Relaxed point defects in FeGe (P213)

Each is one defect in a periodic cell, named by the atoms that it adds and removes. Nearby atoms may have rearranged, and its site needn't be the most stable one. Unless it was free, the lattice is the bulk crystal's, which may come from another functional.

As in place of one Fe atom (AsFe31Ge32, net moment 3 μB), relaxed in r2SCAN:
64
Lattice="0 9.5619 0 0 -4.781 9.2854 9.4875 4.781 0" pbc="T T T"
Ge 3.076 9.118 0.314
As 0.583 0.129 0.428
Ge 7.424 4.291 0.43
Ge 2.87 4.417 0.423
Ge 7.624 9.157 0.433
Fe 5.298 5.336 0.55
Fe 5.387 10.065 0.546
Fe 0.599 5.265 0.583
Fe 8.907 12.505 1.714
Fe 4.124 2.891 1.807
Fe 4.169 7.651 1.84
Fe 8.889 7.708 1.843
Ge 1.822 2.034 1.91
Ge 1.883 6.806 1.886
Ge 6.656 6.756 1.941
Ge 6.638 11.551 1.961
Ge 4.248 5.19 2.74
Ge 4.234 9.97 2.723
Ge 8.976 10.011 2.748
Fe 1.76 -0.449 2.771
Fe 6.503 9.087 2.845
Fe 1.766 4.344 2.881
Fe 6.522 4.289 2.882
Ge 8.972 5.186 2.922
Fe 2.968 1.906 4.083
Fe 2.979 6.717 4.1
Fe 7.728 1.916 4.168
Ge 0.512 2.805 4.246
Ge 5.232 2.797 4.246
Fe 7.705 6.731 4.181
Ge 0.534 7.602 4.221
Ge 5.242 7.597 4.251
Ge 2.867 -0.402 5.012
Ge 7.589 9.161 5.037
Ge 2.889 4.394 5.064
Ge 7.598 4.371 5.086
Fe 0.635 5.293 5.098
Fe 0.611 0.481 5.248
Fe 5.327 0.506 5.176
Fe 5.348 5.286 5.154
Fe 8.897 2.837 6.43
Fe 8.871 7.639 6.406
Fe 4.126 7.674 6.443
Ge 1.933 2 6.499
Fe 4.164 2.921 6.454
Ge 6.595 1.997 6.57
Ge 1.856 6.76 6.577
Ge 6.598 6.779 6.576
Ge 8.94 9.957 7.195
Ge 4.261 5.228 7.34
Ge 4.246 0.406 7.37
Ge 8.937 5.128 7.38
Fe 1.771 -0.46 7.455
Fe 6.511 -0.48 7.477
Fe 1.739 4.252 7.505
Fe 6.518 4.292 7.514
Fe 2.984 1.893 8.731
Ge 0.508 2.54 8.707
Fe 2.979 -2.854 8.754
Fe 7.772 1.846 8.772
Fe 7.683 6.664 8.776
Ge 0.511 -1.889 8.934
Ge 5.272 2.79 8.89
Ge 5.237 7.59 8.884

As in place of one Ge atom (AsFe32Ge31, net moment 0.1 μB), relaxed in r2SCAN:
64
Lattice="0 9.5619 0 0 -4.781 9.2854 9.4875 4.781 0" pbc="T T T"
Ge 2.888 4.413 0.392
Ge 7.622 4.377 0.406
Ge 2.892 9.138 0.393
Ge 7.629 9.161 0.409
Fe 0.612 5.275 0.52
Fe 5.357 5.272 0.528
Fe 5.36 10.049 0.534
Fe 0.629 0.51 0.556
Fe 4.126 2.886 1.774
Fe 4.143 7.65 1.799
Fe 8.911 7.66 1.789
Fe 8.887 12.439 1.791
As 1.879 2.014 1.935
Ge 1.869 6.769 1.915
Ge 6.624 6.77 1.913
Ge 6.62 11.547 1.916
Ge 4.246 5.183 2.728
Ge 8.956 5.158 2.746
Ge 4.27 9.949 2.737
Ge 8.997 9.966 2.728
Fe 1.766 -0.471 2.835
Fe 1.769 4.271 2.862
Fe 6.505 4.285 2.85
Fe 6.529 9.071 2.852
Fe 2.97 1.881 4.098
Fe 7.734 1.903 4.117
Fe 2.985 6.691 4.11
Fe 7.723 6.683 4.111
Ge 5.237 2.789 4.232
Ge 0.517 7.577 4.239
Ge 5.26 7.574 4.238
Ge 0.487 2.809 4.285
Ge 2.883 4.381 5.05
Ge 2.874 -0.4 5.051
Ge 7.613 4.38 5.055
Ge 7.622 9.161 5.056
Fe 0.604 0.494 5.175
Fe 5.357 0.494 5.171
Fe 0.614 5.271 5.182
Fe 5.35 5.267 5.173
Fe 4.14 2.884 6.437
Fe 8.879 2.88 6.426
Fe 4.141 7.665 6.427
Fe 8.873 7.667 6.467
Ge 1.873 1.991 6.557
Ge 6.615 1.992 6.558
Ge 1.881 6.77 6.564
Ge 6.61 6.771 6.557
Ge 4.246 0.408 7.365
Ge 4.244 5.191 7.375
Ge 8.984 5.186 7.367
Ge 8.986 9.971 7.376
Fe 1.772 -0.48 7.487
Fe 6.508 -0.484 7.495
Fe 1.766 4.298 7.492
Fe 6.51 4.295 7.499
Fe 2.986 1.914 8.75
Fe 2.974 -2.882 8.777
Ge 0.482 -1.972 8.838
Fe 7.722 1.901 8.761
Fe 7.727 6.69 8.755
Ge 0.509 2.799 8.881
Ge 5.254 2.793 8.881
Ge 5.25 7.573 8.877
